Relaxed crystal structures

BaWS4 (I41/acd), relaxed in r2SCAN+rVV10:
{"group": "I4_1/acd", "origin": 2, "cell": {"a": 11.769, "c": 21.164}, "sites": [["Ba", "8a", 0, 0.25, 0.375], ["Ba", "8b", 0, 0.25, 0.125], ["W", "16e", 0.0323, 0, 0.25], ["S", "32g", 0.1364, 0.1543, 0.2484], ["S", "32g", 0.9233, 0.0024, 0.334]]}

NaW3S7 (P1), relaxed in r2SCAN+rVV10:
{"group": "P1", "cell": {"a": 6.352, "b": 13.771, "c": 12.186, "alpha": 84.45, "beta": 100.59, "gamma": 83.42}, "sites": [["W", "1a", 0, 0, 0], ["W", "1a", 0.4993, 0.0002, -0.0012], ["W", "1a", 0.2012, 0.1995, 0.0021], ["W", "1a", 0.7016, 0.1995, 0.0023], ["W", "1a", 0.4016, 0.399, 0.006], ["W", "1a", 0.903, 0.3995, 0.006], ["W", "1a", 0.6022, 0.5992, 0.0054], ["W", "1a", 0.1019, 0.5996, 0.0046], ["W", "1a", 0.8006, 0.7998, 0.0011], ["W", "1a", 0.3003, 0.7997, 0.0025], ["S", "1a", 1.0178, 0.1181, 0.1332], ["S", "1a", 0.5178, 0.118, 0.1318], ["S", "1a", 0.2186, 0.3172, 0.1363], ["S", "1a", 0.7186, 0.3175, 0.1366], ["S", "1a", 0.4179, 0.519, 0.1371], ["S", "1a", 0.9191, 0.5196, 0.137], ["S", "1a", 0.6182, 0.7207, 0.1347], ["S", "1a", 0.1162, 0.7205, 0.1344], ["S", "1a", 0.8142, 0.9204, 0.1304], ["S", "1a", 0.317, 0.9205, 0.1318], ["S", "1a", 0.9171, 0.1481, 0.8698], ["S", "1a", 0.418, 0.1487, 0.8694], ["S", "1a", 0.118, 0.3479, 0.8728], ["S", "1a", 0.619, 0.3483, 0.8744], ["S", "1a", 0.3202, 0.5457, 0.8748], ["S", "1a", 0.8187, 0.5465, 0.8736], ["S", "1a", 0.5171, 0.7453, 0.8719], ["S", "1a", 0.0185, 0.7459, 0.871], ["S", "1a", 0.717, 0.9467, 0.8678], ["S", "1a", 0.2165, 0.9462, 0.8685], ["W", "1a", 0.2803, 0.2327, 0.5035], ["W", "1a", 0.3321, 0.7305, 0.5012], ["S", "1a", 0.5505, 0.2844, 0.6106], ["S", "1a", 0.0944, 0.1472, 0.6025], ["S", "1a", 0.4088, 0.1363, 0.3903], ["S", "1a", 0.0702, 0.3618, 0.4036], ["S", "1a", 0.5946, 0.7949, 0.5992], ["S", "1a", 0.1426, 0.6572, 0.609], ["S", "1a", 0.4644, 0.6219, 0.4013], ["S", "1a", 0.1177, 0.8508, 0.3879], ["Na", "1a", 0.7502, 0.2444, 0.4206], ["Na", "1a", 0.7994, 0.7352, 0.417], ["Na", "1a", 0.3215, 0.4774, 0.544], ["Na", "1a", 0.3169, 0.978, 0.5339]]}

NaWS4 (P2), relaxed in r2SCAN+rVV10:
{"group": "P2", "cell": {"a": 6.332, "b": 5.473, "c": 15.469, "beta": 92.4}, "sites": [["W", "1a", 0, 0, 0], ["W", "1c", 0.5, 0.0009, 0], ["W", "2e", 0.2503, 0.5006, 0.0001], ["S", "2e", 0.01, 0.3338, 0.1012], ["S", "2e", 0.5105, 0.3342, 0.1016], ["S", "2e", 0.2611, 0.8343, 0.1009], ["S", "2e", 0.7599, 0.8336, 0.1014], ["S", "2e", 0.6942, 0.5668, 0.569], ["S", "2e", 0.2054, 0.0387, 0.6369], ["S", "2e", 0.8557, 0.6054, 0.6895], ["S", "2e", -0.0624, -0.035, 0.7071], ["Na", "2e", 0.2909, 0.5421, 0.6377], ["Na", "2e", 0.7761, 0.0686, 0.5449]]}

NaWS4 (P1), relaxed in r2SCAN+rVV10:
{"group": "P1", "cell": {"a": 6.312, "b": 5.472, "c": 14.773, "alpha": 90.93, "beta": 93.91, "gamma": 90.06}, "sites": [["W", "1a", 0, 0, 0], ["W", "1a", 0.5, 0.0006, -0.0001], ["W", "1a", 0.2498, 0.501, 0.0003], ["W", "1a", 0.7503, 0.501, -0.0003], ["S", "1a", 0.0164, 0.3378, 0.1063], ["S", "1a", 0.5172, 0.3391, 0.1066], ["S", "1a", 0.2676, 0.8392, 0.1063], ["S", "1a", 0.7666, 0.8381, 0.1064], ["S", "1a", 0.9836, 0.3283, 0.8939], ["S", "1a", 0.4829, 0.3301, 0.8934], ["S", "1a", 0.7324, 0.8299, 0.8936], ["S", "1a", 0.233, 0.8285, 0.8935], ["S", "1a", 0.7231, 0.5018, 0.5613], ["S", "1a", 0.2745, 0.0296, 0.6552], ["S", "1a", 0.8939, 0.5962, 0.6831], ["S", "1a", 0.9607, -0.036, 0.6847], ["S", "1a", 0.3016, 0.563, 0.4438], ["S", "1a", 0.7375, 1.0354, 0.3486], ["S", "1a", 0.1276, 0.6205, 0.3209], ["S", "1a", 0.0469, 0.9829, 0.3105], ["Na", "1a", 0.3768, 0.529, 0.678], ["Na", "1a", 0.5553, -0.0312, 0.5155], ["Na", "1a", 0.64, 0.5343, 0.3279], ["Na", "1a", 0.0376, 0.1923, 0.4948]]}

Na4W5S20 (P1), relaxed in r2SCAN+rVV10:
{"group": "P1", "cell": {"a": 8.372, "b": 5.484, "c": 15.429, "alpha": 84.58, "beta": 82.34, "gamma": 70.82}, "sites": [["W", "1a", 0, 0, 0], ["W", "1a", 0.1994, 0.4, 0.0007], ["W", "1a", 0.3998, 0.7995, 0.0005], ["W", "1a", 0.5999, 0.1993, 0.0001], ["W", "1a", 0.8, 0.5993, 0.0006], ["S", "1a", -0.0221, 0.3159, 0.103], ["S", "1a", 0.1778, 0.718, 0.1026], ["S", "1a", 0.3786, 0.116, 0.103], ["S", "1a", 0.578, 0.5157, 0.1032], ["S", "1a", 0.7787, 0.9173, 0.1025], ["S", "1a", 0.0216, 0.3494, 0.898], ["S", "1a", 0.2222, 0.749, 0.8977], ["S", "1a", 0.4207, 0.1499, 0.8979], ["S", "1a", 0.6215, 0.5489, 0.8982], ["S", "1a", 0.8216, 0.949, 0.8977], ["S", "1a", 0.6018, 0.0686, 0.5798], ["S", "1a", 0.6487, 0.8543, 0.6976], ["S", "1a", 0.8681, 0.5425, 0.677], ["S", "1a", 0.0797, 0.6347, 0.6976], ["S", "1a", 0.1729, 0.783, 0.5801], ["S", "1a", 0.2134, 0.1121, 0.3903], ["S", "1a", 0.1512, 0.3956, 0.2916], ["S", "1a", 0.9486, 0.714, 0.3288], ["S", "1a", 0.729, 0.6501, 0.3031], ["S", "1a", 0.6501, 0.4301, 0.4045], ["Na", "1a", 0.2447, 0.2606, 0.5558], ["Na", "1a", 0.5134, 0.1764, 0.3071], ["Na", "1a", 0.5329, 0.6098, 0.5709], ["Na", "1a", 0.9138, 0.0291, 0.4737]]}

Na4W5S20 (P1), relaxed in r2SCAN+rVV10:
{"group": "P1", "cell": {"a": 8.353, "b": 5.469, "c": 15.787, "alpha": 84.78, "beta": 93.38, "gamma": 70.91}, "sites": [["W", "1a", 0, 0, 0], ["W", "1a", 0.2002, 0.4002, 0.0004], ["W", "1a", 0.3999, 0.7999, -0.0004], ["W", "1a", 0.6001, 0.2004, -0.0002], ["W", "1a", 0.8001, 0.6006, -0.0002], ["S", "1a", 0.0184, 0.2979, 0.1004], ["S", "1a", 0.2188, 0.6983, 0.1002], ["S", "1a", 0.4191, 0.0967, 0.0998], ["S", "1a", 0.6193, 0.4985, 0.0996], ["S", "1a", 0.8184, 0.8983, 0.1002], ["S", "1a", -0.018, 0.3693, 0.9007], ["S", "1a", 0.1808, 0.7689, 0.8996], ["S", "1a", 0.3809, 0.1697, 0.8999], ["S", "1a", 0.5814, 0.5693, 0.8993], ["S", "1a", 0.7811, 0.9693, 0.8996], ["S", "1a", 0.7835, 0.2218, 0.5921], ["S", "1a", 0.9023, 1.2613, 0.7072], ["S", "1a", 0.1225, 0.3479, 0.6873], ["S", "1a", 0.3265, 1.0111, 0.6895], ["S", "1a", 0.3699, 0.9379, 0.5642], ["S", "1a", 0.6178, 0.3525, 0.4034], ["S", "1a", 0.4913, 0.3178, 0.29], ["S", "1a", 0.2631, 1.2595, 0.3086], ["S", "1a", 0.0788, 0.6162, 0.314], ["S", "1a", 1.0343, 0.6449, 0.4417], ["Na", "1a", 0.383, 0.4399, 0.5285], ["Na", "1a", 0.7175, 0.7573, 0.6158], ["Na", "1a", 1.0317, 0.1358, 0.4763], ["Na", "1a", 0.6982, 0.8088, 0.3659]]}

Na4W5S20 (P1), relaxed in r2SCAN:
{"group": "P1", "cell": {"a": 8.39, "b": 5.489, "c": 16.519, "alpha": 86.45, "beta": 93.92, "gamma": 70.91}, "sites": [["W", "1a", 0, 0, 0], ["W", "1a", 0.2, 0.4002, 0.0002], ["W", "1a", 0.3998, 0.8001, -0.0001], ["W", "1a", 0.5999, 0.2002, -0.0002], ["W", "1a", 0.8, 0.6003, -0.0001], ["S", "1a", 0.0184, 0.3065, 0.0953], ["S", "1a", 0.2185, 0.7066, 0.0953], ["S", "1a", 0.4187, 0.1061, 0.0951], ["S", "1a", 0.6187, 0.5067, 0.095], ["S", "1a", 0.8183, 0.9067, 0.0952], ["S", "1a", 0.9818, 0.3605, 0.9051], ["S", "1a", 0.1812, 0.7605, 0.9046], ["S", "1a", 0.3811, 0.1607, 0.9047], ["S", "1a", 0.5813, 0.5607, 0.9045], ["S", "1a", 0.7814, 0.9606, 0.9046], ["S", "1a", 0.7698, 0.2569, 0.5919], ["S", "1a", 0.8889, 0.2904, 0.7035], ["S", "1a", 0.1146, 0.3572, 0.6887], ["S", "1a", 0.3066, 0.0126, 0.683], ["S", "1a", 0.3536, 0.9707, 0.5616], ["S", "1a", 0.6124, 0.3691, 0.406], ["S", "1a", 0.4923, 0.3373, 0.2945], ["S", "1a", 0.2653, 0.2755, 0.3085], ["S", "1a", 0.0767, 0.6233, 0.3158], ["S", "1a", 0.0289, 0.6561, 0.4374], ["Na", "1a", 0.3706, 0.4697, 0.5221], ["Na", "1a", 0.697, 0.7958, 0.6218], ["Na", "1a", 0.0128, 0.1563, 0.4767], ["Na", "1a", 0.6864, 0.83, 0.3753]]}

Na4W5S20 (P1), relaxed in r2SCAN+rVV10:
{"group": "P1", "cell": {"a": 8.432, "b": 5.469, "c": 14.832, "alpha": 84.89, "beta": 85.44, "gamma": 70.19}, "sites": [["W", "1a", 0, 0, 0], ["W", "1a", 0.2007, 0.398, -0.0001], ["W", "1a", 0.401, 0.8007, 0], ["W", "1a", 0.6004, 0.1996, 0.0004], ["W", "1a", 0.8008, 0.6001, 0.0005], ["S", "1a", -0.0092, 0.312, 0.1067], ["S", "1a", 0.1918, 0.7118, 0.105], ["S", "1a", 0.3906, 0.1131, 0.1065], ["S", "1a", 0.5904, 0.5138, 0.1068], ["S", "1a", 0.7905, 0.9137, 0.106], ["S", "1a", 0.0108, 0.3535, 0.8945], ["S", "1a", 0.2118, 0.7523, 0.8937], ["S", "1a", 0.4123, 0.1533, 0.8937], ["S", "1a", 0.6116, 0.5534, 0.8948], ["S", "1a", 0.8112, 0.9535, 0.8936], ["S", "1a", 0.541, 0.5246, 0.5493], ["S", "1a", 0.6748, 0.36, 0.665], ["S", "1a", 0.8059, 0.6027, 0.688], ["S", "1a", 0.0284, 0.4895, 0.6083], ["S", "1a", 0.2175, 0.2152, 0.6793], ["S", "1a", 0.2209, 0.8663, 0.4515], ["S", "1a", 0.1227, 0.9885, 0.3255], ["S", "1a", 1.0035, 0.7238, 0.3063], ["S", "1a", 0.7928, 0.8143, 0.3943], ["S", "1a", 0.5864, 0.0787, 0.3323], ["Na", "1a", 0.2745, 0.6817, 0.6816], ["Na", "1a", 0.5039, 0.6291, 0.3346], ["Na", "1a", 0.4197, 0.1252, 0.5117], ["Na", "1a", 0.8875, 0.2143, 0.4879]]}

Na4W5S20 (P1), relaxed in r2SCAN+rVV10:
{"group": "P1", "cell": {"a": 8.415, "b": 5.462, "c": 15.255, "alpha": 100.16, "beta": 91.52, "gamma": 70.78}, "sites": [["W", "1a", 0, 0, 0], ["W", "1a", 0.2004, 0.3997, -0.0001], ["W", "1a", 0.4004, 0.8002, -0.0011], ["W", "1a", 0.6002, 0.1994, -0.001], ["W", "1a", 0.8004, 0.6001, -0.0006], ["S", "1a", -0.0066, 0.389, 0.1044], ["S", "1a", 0.1953, 0.7877, 0.1032], ["S", "1a", 0.3946, 0.1876, 0.1038], ["S", "1a", 0.5935, 0.5889, 0.1035], ["S", "1a", 0.7923, 0.9886, 0.1036], ["S", "1a", 0.0073, 0.2792, 0.896], ["S", "1a", 0.2067, 0.6783, 0.8952], ["S", "1a", 0.4066, 0.0793, 0.8947], ["S", "1a", 0.6076, 0.4793, 0.8951], ["S", "1a", 0.8075, 0.8784, 0.8949], ["S", "1a", 0.5712, 0.9236, 0.5683], ["S", "1a", 0.6147, 1.1345, 0.6882], ["S", "1a", 0.83, 1.2233, 0.6718], ["S", "1a", 0.0386, 0.9149, 0.6966], ["S", "1a", 0.1289, 0.649, 0.5786], ["S", "1a", 0.3181, 1.1232, 0.4156], ["S", "1a", 0.1479, 0.2816, 0.3242], ["S", "1a", 0.0113, 1.0296, 0.2913], ["S", "1a", 0.8216, 1.1445, 0.3882], ["S", "1a", 0.6263, 0.4683, 0.361], ["Na", "1a", 0.2081, 1.115, 0.5829], ["Na", "1a", 0.5641, 0.981, 0.2878], ["Na", "1a", 0.477, 0.4505, 0.5266], ["Na", "1a", 0.8669, 0.6559, 0.4639]]}
